Relaxed structures from a DFT study of the reaction O3* → O2* + O* on Rh(111) precovered with 1.9 acac per nm²

They can include metastable forms and reference structures, such as a clean host or a free molecule. Learned potentials proposed many of the starting structures, and made any amorphous part.

A slab (C15H21O6Rh100), relaxed in rev-vdW-DF2 with the first 50 atoms held:
142
Lattice="13.4753 0 0 -6.7377 11.67 0 0 0 25" pbc="T T F"
Rh 0 1.556 6
Rh 2.695 1.556 6
Rh 5.39 1.556 6
Rh 8.085 1.556 6
Rh 10.78 1.556 6
Rh -1.347 3.89 6
Rh 1.348 3.89 6
Rh 4.043 3.89 6
Rh 6.738 3.89 6
Rh 9.433 3.89 6
Rh -2.695 6.224 6
Rh 0 6.224 6
Rh 2.695 6.224 6
Rh 5.39 6.224 6
Rh 8.085 6.224 6
Rh -4.043 8.558 6
Rh -1.347 8.558 6
Rh 1.348 8.558 6
Rh 4.043 8.558 6
Rh 6.738 8.558 6
Rh -5.39 10.892 6
Rh -2.695 10.892 6
Rh 0 10.892 6
Rh 2.695 10.892 6
Rh 5.39 10.892 6
Rh 1.348 0.778 8.2
Rh 4.043 0.778 8.2
Rh 6.738 0.778 8.2
Rh 9.433 0.778 8.2
Rh 12.128 0.778 8.2
Rh 0 3.112 8.2
Rh 2.695 3.112 8.2
Rh 5.39 3.112 8.2
Rh 8.085 3.112 8.2
Rh 10.78 3.112 8.2
Rh -1.347 5.446 8.2
Rh 1.348 5.446 8.2
Rh 4.043 5.446 8.2
Rh 6.738 5.446 8.2
Rh 9.433 5.446 8.2
Rh -2.695 7.78 8.2
Rh 0 7.78 8.2
Rh 2.695 7.78 8.2
Rh 5.39 7.78 8.2
Rh 8.085 7.78 8.2
Rh -4.043 10.114 8.2
Rh -1.347 10.114 8.2
Rh 1.348 10.114 8.2
Rh 4.043 10.114 8.2
Rh 6.738 10.114 8.2
Rh 4.047 2.336 10.345
Rh 0 4.662 10.348
Rh -1.345 6.994 10.35
Rh 0.002 9.325 10.343
Rh -1.356 11.66 10.347
Rh 8.085 0.006 10.35
Rh 10.787 0.014 10.365
Rh -1.337 2.329 10.351
Rh 1.37 2.324 10.387
Rh 6.728 2.317 10.424
Rh 9.43 2.332 10.361
Rh 2.707 4.68 10.371
Rh 5.419 4.662 10.405
Rh 8.099 4.659 10.371
Rh 10.767 4.659 10.37
Rh -4.045 7.012 10.38
Rh 1.365 6.995 10.371
Rh 4.046 7.004 10.395
Rh 6.736 6.995 10.376
Rh -5.389 9.339 10.368
Rh -2.713 9.322 10.362
Rh 5.384 9.337 10.371
Rh 2.706 9.359 10.405
Rh -6.715 11.655 10.386
Rh -4.043 11.662 10.355
Rh 8 1.49 12.536
Rh -0.004 1.564 12.522
Rh -1.326 3.903 12.511
Rh 1.325 3.904 12.521
Rh 4.029 3.899 12.5
Rh -2.675 6.214 12.521
Rh -0.007 6.216 12.524
Rh 8.1 6.237 12.509
Rh -1.34 8.539 12.511
Rh 1.306 8.552 12.514
Rh 6.735 8.569 12.503
Rh -0.026 10.839 12.496
Rh -2.686 10.863 12.537
Rh 5.402 10.907 12.512
Rh 5.333 1.535 12.584
Rh 2.677 1.623 12.556
Rh 10.807 1.562 12.593
Rh 6.755 3.86 12.588
Rh 5.415 6.23 12.584
Rh -4.026 8.544 12.593
Rh 4.051 8.597 12.582
Rh 2.671 10.918 12.578
Rh 9.47 3.897 12.668
Rh 2.677 6.226 12.655
Rh -5.381 10.894 12.713
O 8.884 0.715 14.292
O 3.894 1.221 14.263
O 7.37 3.321 14.501
C -3.04 11.532 14.491
C 9.969 1.506 14.556
O -4.276 8.818 14.613
C 9.796 2.974 14.652
C 8.599 3.796 14.703
O 5.276 6.182 14.689
O 3.84 8.631 14.69
C -4.495 11.22 14.66
C 2.88 6.425 14.82
C -5.009 9.891 14.836
C 4.127 5.677 14.939
C 2.857 7.873 14.986
H 1.66 0.359 15.125
H 10.667 3.452 15.113
H 7.943 5.828 15.054
H 6.61 8.832 15.193
H -1.032 11.229 15.225
H 4.922 3.7 15.291
H 2.014 5.915 15.255
H 4.377 11.496 15.265
H 1.562 9.533 15.447
C 10.928 0.874 15.545
H 3.129 3.812 15.474
C 8.661 5.1 15.472
H 9.667 5.542 15.473
H -2.156 9.862 15.539
C -2.064 10.956 15.494
H 11.883 1.417 15.581
C 4.086 4.331 15.62
H 0.773 7.92 15.617
C 7.202 9.658 15.625
C 1.706 8.486 15.747
H 6.578 10.558 15.68
H 8.348 4.907 16.515
H -2.283 11.376 16.494
H 10.47 0.887 16.552
H 7.488 9.353 16.648
H 4.215 4.513 16.704
H 1.97 8.469 16.821
